Monoclinic Be3ZnAt8 from first principles

This crystal was built from BeAt2 (Ibam; itself a constructed crystal) by replacing 25% of the Be by Zn in an ordered pattern.

The geometry is from r2SCAN+D3(BJ) (our DFT code, 620 eV cutoff) under symmetry constraints. Values from the hybrid HSE06+D3 (VASP) and rVV10 (our DFT code) follow a separate relaxation.

Computing times, on virtual CPUs of a shared AMD EPYC server
Method | k-points | One run
r2SCAN+D3(BJ) (our DFT code) | 4×4×3 | 2 min on 2 CPUs
rVV10 (our DFT code) | 4×4×3 | 97 s on 2 CPUs
r2SCAN+rVV10 (VASP) | 4×4×3 | not given
HSE06+D3 (VASP) | 2×2×2 | not given
One run is the wall time to compute the 12-atom cell from scratch, at fixed geometry with those k-points, plus any analysis of its bands, orbitals and charges, which differs between methods. Semilocal runs correct the energies, forces and stresses of HSE06+D3 (VASP) for a coarse k-mesh, and a single run's time leaves them out.

Spin-orbit coupling splits the 6p bands of At by 2 eV or more, so the gaps, masses and densities of states of a method without it are rough. HSE06+D3 (VASP): In tests on layered crystals, this functional mostly had a layer's own lattice within 1%, but put the layers 2 to 3% too far apart. The HSE06+D3 k-mesh is coarse, which can put its gap about 0.1 eV off.

The crystal is monoclinic (C2). Its primitive cell in fractional coordinates:
a, b, c = 7.326, 7.326, 8.896 Å; α, β, γ = 90.52°, 90.52°, 105.32°
Zn 0.6229 0.6271 0.375
Be 0.1267 0.1233 0.875
Be 0.8805 0.8805 0.1195
Be 0.3695 0.3695 0.6305
At 0.7688 0.5221 0.1207
At 0.2571 0.0127 0.6395
At 0.2413 0.4795 0.8669
At 0.7542 0.0067 0.3523
At 0.2433 0.4958 0.3977
At 0.7705 0.0087 0.8831
At 0.7279 0.4812 0.6293
At 0.2373 0.9929 0.1105

Method | Band gap (eV) | Formation energy (eV/atom) | Volume per atom (Å³) | Harmonic-mean electron mass (m_e)
r2SCAN+D3(BJ) | 2.96 | −0.650 | 38.37 | 0.589
HSE06+D3 | 3.57 | n/a | 40.42 | n/a
rVV10 | 2.04 | −0.472 | 37.66 | n/a

In r2SCAN+D3(BJ) the gap is indirect; the valence edge is mainly At p; the conduction edge is mainly Zn s and At p.

At 0 K, r2SCAN+D3(BJ) finds no imaginary vibration at the zone centre. Its r2SCAN+D3(BJ) energy of mixing from BeAt2 and ZnAt2 in the Ibam structure is +4 meV/atom.